Relaxed structures from a DFT study of CH2CH adsorbed on Rh(111)

They can include metastable forms and reference structures, such as a clean host or a free molecule. Learned potentials proposed many of the starting structures, and made any amorphous part.

A slab (C2H3Rh64), relaxed in rev-vdW-DF2 with the first 32 atoms held:
69
Lattice="10.7803 0 0 -5.3901 9.336 0 0 0 22.5" pbc="T T F"
Rh 0 1.556 6
Rh 2.695 1.556 6
Rh 5.39 1.556 6
Rh 8.085 1.556 6
Rh -1.347 3.89 6
Rh 1.347 3.89 6
Rh 4.043 3.89 6
Rh 6.738 3.89 6
Rh -2.695 6.224 6
Rh 0 6.224 6
Rh 2.695 6.224 6
Rh 5.39 6.224 6
Rh -4.043 8.558 6
Rh -1.348 8.558 6
Rh 1.348 8.558 6
Rh 4.043 8.558 6
Rh 1.347 0.778 8.2
Rh 4.043 0.778 8.2
Rh 6.738 0.778 8.2
Rh 9.433 0.778 8.2
Rh 0 3.112 8.2
Rh 2.695 3.112 8.2
Rh 5.39 3.112 8.2
Rh 8.085 3.112 8.2
Rh -1.347 5.446 8.2
Rh 1.347 5.446 8.2
Rh 4.043 5.446 8.2
Rh 6.738 5.446 8.2
Rh -2.695 7.78 8.2
Rh 0 7.78 8.2
Rh 2.695 7.78 8.2
Rh 5.39 7.78 8.2
Rh 1.342 2.332 10.363
Rh 4.035 2.333 10.367
Rh 6.731 2.338 10.364
Rh 9.428 2.333 10.37
Rh -0.01 4.671 10.364
Rh 2.693 4.67 10.365
Rh 5.392 4.677 10.373
Rh 8.074 4.677 10.37
Rh -1.36 7.005 10.363
Rh 1.342 7 10.373
Rh 4.045 7.007 10.363
Rh 6.732 7.003 10.378
Rh -2.705 9.327 10.372
Rh -0.012 9.33 10.365
Rh 2.696 9.331 10.366
Rh 5.391 9.327 10.37
Rh 5.382 1.548 12.53
Rh -0.01 1.568 12.531
Rh 2.689 1.566 12.531
Rh 8.073 1.552 12.53
Rh -1.353 3.883 12.536
Rh 1.339 3.898 12.528
Rh 4.027 3.884 12.536
Rh 6.731 3.851 12.522
Rh -0.024 6.224 12.533
Rh 2.703 6.22 12.533
Rh -1.342 8.565 12.527
Rh 1.337 8.554 12.532
Rh 4.017 8.568 12.527
Rh -2.704 6.204 12.639
Rh 5.383 6.205 12.637
Rh -4.053 8.605 12.62
C 6.728 6.442 14.157
C -4.053 7.845 14.571
H 6.722 5.618 14.895
H -3.142 8.201 15.08
H 5.818 8.197 15.088

A slab (C2H3Rh64), relaxed in rev-vdW-DF2 with the first 32 atoms held:
69
Lattice="10.7803 0 0 -5.3901 9.336 0 0 0 22.5" pbc="T T F"
Rh 0 1.556 6
Rh 2.695 1.556 6
Rh 5.39 1.556 6
Rh 8.085 1.556 6
Rh -1.347 3.89 6
Rh 1.347 3.89 6
Rh 4.043 3.89 6
Rh 6.738 3.89 6
Rh -2.695 6.224 6
Rh 0 6.224 6
Rh 2.695 6.224 6
Rh 5.39 6.224 6
Rh -4.043 8.558 6
Rh -1.348 8.558 6
Rh 1.348 8.558 6
Rh 4.043 8.558 6
Rh 1.347 0.778 8.2
Rh 4.043 0.778 8.2
Rh 6.738 0.778 8.2
Rh 9.433 0.778 8.2
Rh 0 3.112 8.2
Rh 2.695 3.112 8.2
Rh 5.39 3.112 8.2
Rh 8.085 3.112 8.2
Rh -1.347 5.446 8.2
Rh 1.347 5.446 8.2
Rh 4.043 5.446 8.2
Rh 6.738 5.446 8.2
Rh -2.695 7.78 8.2
Rh 0 7.78 8.2
Rh 2.695 7.78 8.2
Rh 5.39 7.78 8.2
Rh 5.383 0.003 10.364
Rh 8.08 0.002 10.369
Rh 1.341 2.332 10.361
Rh 4.032 2.33 10.366
Rh 6.729 2.334 10.364
Rh 9.424 2.334 10.365
Rh -2.705 4.695 10.396
Rh -0.011 4.673 10.365
Rh 2.688 4.67 10.362
Rh 5.386 4.676 10.364
Rh -4.048 7.011 10.367
Rh -1.352 7.016 10.363
Rh 1.337 7.007 10.364
Rh 4.04 7.006 10.362
Rh -5.386 9.331 10.392
Rh -2.698 9.332 10.374
Rh 5.366 1.544 12.529
Rh -0.024 1.574 12.531
Rh 2.682 1.598 12.522
Rh 8.065 1.555 12.532
Rh -1.361 3.883 12.53
Rh 1.337 3.89 12.527
Rh 4.036 3.893 12.529
Rh 6.717 3.876 12.53
Rh 0.03 6.202 12.53
Rh 2.687 6.227 12.526
Rh 5.35 6.213 12.524
Rh 1.319 8.559 12.535
Rh 4.016 8.559 12.536
Rh -2.695 6.178 12.582
Rh -1.34 8.548 12.634
Rh -4.103 8.586 12.648
C -2.622 7.881 14.014
H -2.531 6.782 14.392
C -3.573 8.654 14.74
H 2.05 0.352 15.013
H -4.281 8.149 15.408

A slab (C2H3Rh64), relaxed in rev-vdW-DF2 with the first 32 atoms held:
69
Lattice="10.7803 0 0 -5.3901 9.336 0 0 0 22.5" pbc="T T F"
Rh 0 1.556 6
Rh 2.695 1.556 6
Rh 5.39 1.556 6
Rh 8.085 1.556 6
Rh -1.347 3.89 6
Rh 1.347 3.89 6
Rh 4.043 3.89 6
Rh 6.738 3.89 6
Rh -2.695 6.224 6
Rh 0 6.224 6
Rh 2.695 6.224 6
Rh 5.39 6.224 6
Rh -4.043 8.558 6
Rh -1.348 8.558 6
Rh 1.348 8.558 6
Rh 4.043 8.558 6
Rh 1.347 0.778 8.2
Rh 4.043 0.778 8.2
Rh 6.738 0.778 8.2
Rh 9.433 0.778 8.2
Rh 0 3.112 8.2
Rh 2.695 3.112 8.2
Rh 5.39 3.112 8.2
Rh 8.085 3.112 8.2
Rh -1.347 5.446 8.2
Rh 1.347 5.446 8.2
Rh 4.043 5.446 8.2
Rh 6.738 5.446 8.2
Rh -2.695 7.78 8.2
Rh 0 7.78 8.2
Rh 2.695 7.78 8.2
Rh 5.39 7.78 8.2
Rh 2.69 0.003 10.369
Rh 8.077 0.007 10.369
Rh 10.773 0.011 10.361
Rh -1.354 2.348 10.382
Rh 4.036 2.336 10.363
Rh 6.735 2.336 10.363
Rh 1.341 2.356 10.382
Rh -2.69 4.663 10.38
Rh -0.009 4.684 10.355
Rh 2.682 4.669 10.373
Rh 5.386 4.667 10.369
Rh -4.04 7 10.358
Rh -1.347 6.994 10.369
Rh 1.343 6.999 10.368
Rh 4.031 7.003 10.36
Rh -0.004 9.334 10.364
Rh -0.008 1.521 12.524
Rh 2.695 1.542 12.531
Rh 5.38 1.556 12.528
Rh 8.068 1.551 12.533
Rh 4.04 3.891 12.53
Rh 6.71 3.888 12.533
Rh -2.739 6.249 12.518
Rh 2.716 6.245 12.523
Rh 5.378 6.23 12.528
Rh -4.054 8.561 12.527
Rh -1.353 8.559 12.536
Rh 1.332 8.557 12.54
Rh 4.035 8.559 12.525
Rh -1.388 3.869 12.637
Rh 1.364 3.867 12.589
Rh -0.008 6.264 12.636
C -0.02 4.787 13.983
H 1 4.327 14.364
C -1.149 4.35 14.737
H -1.916 5.07 15.037
H -1.051 3.476 15.39

A slab (C2H3Rh64), relaxed in rev-vdW-DF2 with the first 32 atoms held:
69
Lattice="10.7803 0 0 -5.3901 9.336 0 0 0 22.5" pbc="T T F"
Rh 0 1.556 6
Rh 2.695 1.556 6
Rh 5.39 1.556 6
Rh 8.085 1.556 6
Rh -1.347 3.89 6
Rh 1.347 3.89 6
Rh 4.043 3.89 6
Rh 6.738 3.89 6
Rh -2.695 6.224 6
Rh 0 6.224 6
Rh 2.695 6.224 6
Rh 5.39 6.224 6
Rh -4.043 8.558 6
Rh -1.348 8.558 6
Rh 1.348 8.558 6
Rh 4.043 8.558 6
Rh 1.347 0.778 8.2
Rh 4.043 0.778 8.2
Rh 6.738 0.778 8.2
Rh 9.433 0.778 8.2
Rh 0 3.112 8.2
Rh 2.695 3.112 8.2
Rh 5.39 3.112 8.2
Rh 8.085 3.112 8.2
Rh -1.347 5.446 8.2
Rh 1.347 5.446 8.2
Rh 4.043 5.446 8.2
Rh 6.738 5.446 8.2
Rh -2.695 7.78 8.2
Rh 0 7.78 8.2
Rh 2.695 7.78 8.2
Rh 5.39 7.78 8.2
Rh 5.385 0.004 10.36
Rh 8.083 0.001 10.368
Rh 1.346 2.332 10.363
Rh 4.033 2.331 10.366
Rh 6.734 2.333 10.361
Rh 9.429 2.334 10.366
Rh -2.7 4.688 10.386
Rh -0.012 4.676 10.367
Rh 2.686 4.671 10.363
Rh 5.384 4.674 10.362
Rh -4.048 7.011 10.367
Rh -1.357 7.014 10.371
Rh 1.335 7.007 10.364
Rh 4.038 7.003 10.361
Rh -5.381 9.33 10.392
Rh -2.695 9.331 10.366
Rh -0.018 1.565 12.534
Rh 2.678 1.596 12.53
Rh 5.383 1.561 12.522
Rh 8.073 1.555 12.53
Rh -1.359 3.885 12.53
Rh 1.331 3.896 12.527
Rh 4.029 3.892 12.525
Rh 6.721 3.872 12.526
Rh 0.007 6.218 12.536
Rh 2.679 6.228 12.526
Rh 5.341 6.205 12.525
Rh 1.325 8.562 12.534
Rh 4.024 8.559 12.534
Rh -2.717 6.185 12.579
Rh -1.329 8.571 12.623
Rh -4.079 8.56 12.666
C -2.578 8.719 14.173
H -2.741 6.522 14.425
C -3.316 7.527 14.417
H 2.796 0.228 14.876
H -4.084 7.458 15.198
